Relaxed crystal structures

ZnIn3As3Se (R3m), relaxed in r2SCAN+rVV10:
{"group": "R3m", "cell": {"a": 8.458, "c": 10.365}, "sites": [["Zn", "3a", 0, 0, 0], ["In", "9b", 0.1731, 0.8269, 0.3386], ["Se", "3a", 0, 0, 0.2467], ["As", "9b", 0.1754, 0.8246, 0.5904]]}

AgIn5Se4S4 (F-43m), relaxed in r2SCAN+rVV10:
{"group": "F-43m", "cell": {"a": 11.098}, "sites": [["Ag", "4a", 0, 0, 0], ["In", "4c", 0.25, 0.25, 0.25], ["In", "16e", 0.6277, 0.6277, 0.6277], ["S", "16e", 0.3837, 0.3837, 0.3837], ["Se", "16e", 0.8689, 0.8689, 0.8689]]}

LiIn5Se4S4 (F-43m), relaxed in r2SCANh:
{"group": "F-43m", "cell": {"a": 11.009}, "sites": [["Li", "4a", 0, 0, 0], ["In", "4c", 0.25, 0.25, 0.25], ["In", "16e", 0.629, 0.629, 0.629], ["S", "16e", 0.3839, 0.3839, 0.3839], ["Se", "16e", 0.872, 0.872, 0.872]]}

LiIn9SnSe4S12 (Pmm2), relaxed in r2SCAN+rVV10:
{"group": "Pmm2", "cell": {"a": 7.714, "b": 7.709, "c": 10.894}, "sites": [["Li", "1a", 0, 0, 0.004], ["In", "1c", 0.5, 0, 0.2528], ["Sn", "1b", 0, 0.5, 0.7492], ["In", "2e", 0.2826, 0, 0.6284], ["In", "2g", 0, 0.269, 0.3615], ["In", "2f", 0.2397, 0.5, 0.144], ["In", "2h", 0.5, 0.2237, 0.868], ["S", "2e", 0.2571, 0, 0.87], ["S", "2g", 0, 0.263, 0.128], ["S", "2f", 0.2409, 0.5, 0.374], ["S", "2h", 0.5, 0.2456, 0.6319], ["S", "2e", 0.2299, 0, 0.3834], ["S", "2h", 0.5, 0.267, 0.116], ["Se", "2f", 0.2671, 0.5, 0.8864], ["Se", "2g", 0, 0.2292, 0.617]]}

LiIn5Se4S4 (P-42m), relaxed in r2SCAN+rVV10:
{"group": "P-42m", "cell": {"a": 5.668, "c": 11.432}, "sites": [["Li", "1a", 0, 0, 0], ["In", "1b", 0.5, 0.5, 0.5], ["In", "4m", 0, 0.5, 0.2308], ["S", "4n", 0.2591, 0.2591, 0.1096], ["Se", "4n", 0.2239, 0.2239, 0.6193]]}
